Relaxed structures: NiAgBi2

Films of NiAgBi2 were cut with (10-10) or (11-20) faces. Each has the bulk's composition, and bare surfaces. Indices refer to the conventional cell of the ordered crystal (P-3m1). The in-plane lattice was held at the bulk's, and all atoms relaxed.

NiAgBi2 (P-3m1), relaxed in PBEsol (our DFT code):
{"group": "P-3m1", "cell": {"a": 4.286, "c": 5.507}, "sites": [["Ag", "1b", 0, 0, 0.5], ["Bi", "2d", "1/3", "2/3", 0.2082], ["Ni", "1a", 0, 0, 0]]}

NiAgBi2 (P-3m1), relaxed in r2SCAN+rVV10 (our DFT code):
{"group": "P-3m1", "cell": {"a": 4.28, "c": 5.589}, "sites": [["Ag", "1b", 0, 0, 0.5], ["Bi", "2d", "1/3", "2/3", 0.2054], ["Ni", "1a", 0, 0, 0]]}

NiAgBi2 (P-3m1), relaxed in LDA (SIESTA):
{"group": "P-3m1", "cell": {"a": 4.273, "c": 5.448}, "sites": [["Ag", "1b", 0, 0, 0.5], ["Bi", "2d", "1/3", "2/3", 0.2101], ["Ni", "1a", 0, 0, 0]]}

The (10-10) surface of NiAgBi2 (P-3m1), 11.1 Å film, relaxed in r2SCAN (our DFT code):
12
Lattice="4.2995 0 0 0 5.6421 0 0 0 22.8984" pbc="T T F"
Bi 0 1.067 6.582
Ag 2.15 2.918 7.585
Ni 2.15 0.193 7.848
Bi 0 4.506 8.811
Bi 2.15 1.18 10.303
Ni 0 0 11.449
Ag 0 2.821 11.449
Bi 2.15 4.462 12.595
Bi 0 1.136 14.088
Ni 2.15 5.449 15.051
Ag 2.15 2.725 15.314
Bi 0 4.575 16.317

The (10-10) surface of NiAgBi2 (P-3m1), 11.1 Å film, relaxed in PBEsol (our DFT code):
12
Lattice="4.2861 0 0 0 5.5072 0 0 0 22.8984" pbc="T T F"
Bi 0 1.069 6.631
Ag 2.143 2.856 7.603
Ni 2.143 0.154 7.855
Bi 0 4.348 8.861
Bi 2.143 1.179 10.288
Ni 0 0 11.449
Ag 0 2.754 11.449
Bi 2.143 4.328 12.611
Bi 0 1.159 14.038
Ni 2.143 5.353 15.044
Ag 2.143 2.652 15.296
Bi 0 4.438 16.267

The (10-10) surface of NiAgBi2 (P-3m1), 11.1 Å film, relaxed in r2SCAN+rVV10 (our DFT code):
12
Lattice="4.2798 0 0 0 5.5894 0 0 0 22.8984" pbc="T T F"
Bi 0 1.047 6.6
Ag 2.14 2.882 7.601
Ni 2.14 0.166 7.864
Bi 0 4.439 8.842
Bi 2.14 1.178 10.299
Ni 0 0 11.449
Ag 0 2.795 11.449
Bi 2.14 4.411 12.599
Bi 0 1.151 14.057
Ni 2.14 5.424 15.034
Ag 2.14 2.707 15.297
Bi 0 4.543 16.299

The (10-10) surface of NiAgBi2 (P-3m1), 11.1 Å film, relaxed in LDA (SIESTA):
12
Lattice="4.2732 0 0 0 5.4486 0 0 0 22.8984" pbc="T T F"
Bi 0 1.026 6.628
Ag 2.137 2.81 7.61
Ni 2.137 0.132 7.864
Bi 0 4.274 8.887
Bi 2.137 1.168 10.278
Ni 0 0 11.449
Ag 0 2.724 11.449
Bi 2.137 4.28 12.62
Bi 0 1.175 14.011
Ni 2.137 5.316 15.034
Ag 2.137 2.638 15.288
Bi 0 4.422 16.271

The (11-20) surface of NiAgBi2 (P-3m1), 12.9 Å film, relaxed in r2SCAN (our DFT code):
24
Lattice="5.6421 0 0 0 7.4469 0 0 0 23.7153" pbc="T T F"
Bi 4.667 1.34 6.427
Bi 0.975 6.107 6.427
Ag 2.821 3.723 6.621
Ni 0 3.723 6.821
Ag 2.821 0 8.294
Ni 0 0 8.634
Bi 1.185 2.412 8.705
Bi 4.457 5.035 8.705
Bi 4.484 1.226 10.747
Bi 1.158 6.221 10.747
Ni 0 3.723 10.808
Ag 2.821 3.723 10.859
Ni 0 0 12.908
Ag 2.821 0 12.856
Bi 1.158 2.498 12.968
Bi 4.484 4.949 12.968
Bi 4.457 1.312 15.01
Bi 1.185 6.135 15.01
Ni 0 3.723 15.082
Ag 2.821 3.723 15.421
Ni 0 0 16.895
Ag 2.821 0 17.094
Bi 0.975 2.383 17.288
Bi 4.667 5.064 17.288

The (11-20) surface of NiAgBi2 (P-3m1), 12.9 Å film, relaxed in PBEsol (our DFT code):
24
Lattice="5.5072 0 0 0 7.4237 0 0 0 23.7153" pbc="T T F"
Bi 4.524 1.333 6.463
Bi 0.983 6.091 6.463
Ag 2.754 3.712 6.623
Ni 0 3.712 6.825
Ag 2.754 0 8.356
Ni 0 0 8.644
Bi 1.181 2.413 8.72
Bi 4.326 5.011 8.72
Bi 4.348 1.222 10.746
Bi 1.159 6.202 10.746
Ni 0 3.712 10.818
Ag 2.754 3.712 10.865
Ni 0 0 12.898
Ag 2.754 0 12.851
Bi 1.159 2.49 12.97
Bi 4.348 4.933 12.97
Bi 4.326 1.299 14.995
Bi 1.181 6.125 14.995
Ni 0 3.712 15.072
Ag 2.754 3.712 15.359
Ni 0 0 16.89
Ag 2.754 0 17.092
Bi 0.983 2.379 17.252
Bi 4.524 5.045 17.252

The (11-20) surface of NiAgBi2 (P-3m1), 12.9 Å film, relaxed in r2SCAN+rVV10 (our DFT code):
24
Lattice="5.5894 0 0 0 7.4129 0 0 0 23.7153" pbc="T T F"
Bi 4.612 1.326 6.445
Bi 0.977 6.087 6.445
Ag 2.795 3.706 6.632
Ni 0 3.706 6.832
Ag 2.795 0 8.336
Ni 0 0 8.65
Bi 1.181 2.406 8.719
Bi 4.408 5.007 8.719
Bi 4.431 1.22 10.751
Ni 0 3.706 10.814
Bi 1.159 6.193 10.751
Ag 2.795 3.706 10.862
Ni 0 0 12.901
Ag 2.795 0 12.853
Bi 1.159 2.487 12.965
Bi 4.431 4.926 12.965
Bi 4.408 1.301 14.997
Bi 1.181 6.112 14.997
Ni 0 3.706 15.065
Ag 2.795 3.706 15.379
Ni 0 0 16.884
Ag 2.795 0 17.084
Bi 0.977 2.38 17.271
Bi 4.612 5.033 17.271

The (11-20) surface of NiAgBi2 (P-3m1), 12.9 Å film, relaxed in LDA (SIESTA):
24
Lattice="5.4486 0 0 0 7.4014 0 0 0 23.7153" pbc="T T F"
Bi 4.476 1.327 6.465
Bi 0.973 6.075 6.465
Ag 2.724 3.701 6.638
Ni 0 3.701 6.851
Ag 2.724 0 8.37
Ni 0 0 8.655
Bi 1.181 2.407 8.738
Bi 4.268 4.995 8.738
Bi 4.288 1.22 10.742
Bi 1.16 6.181 10.742
Ni 0 3.701 10.832
Ag 2.724 3.701 10.872
Ag 2.724 0 12.843
Ni 0 0 12.884
Bi 1.16 2.48 12.973
Bi 4.288 4.921 12.973
Bi 4.268 1.294 14.978
Bi 1.181 6.108 14.978
Ni 0 3.701 15.06
Ag 2.724 3.701 15.345
Ni 0 0 16.864
Ag 2.724 0 17.077
Bi 0.973 2.374 17.251
Bi 4.476 5.027 17.251
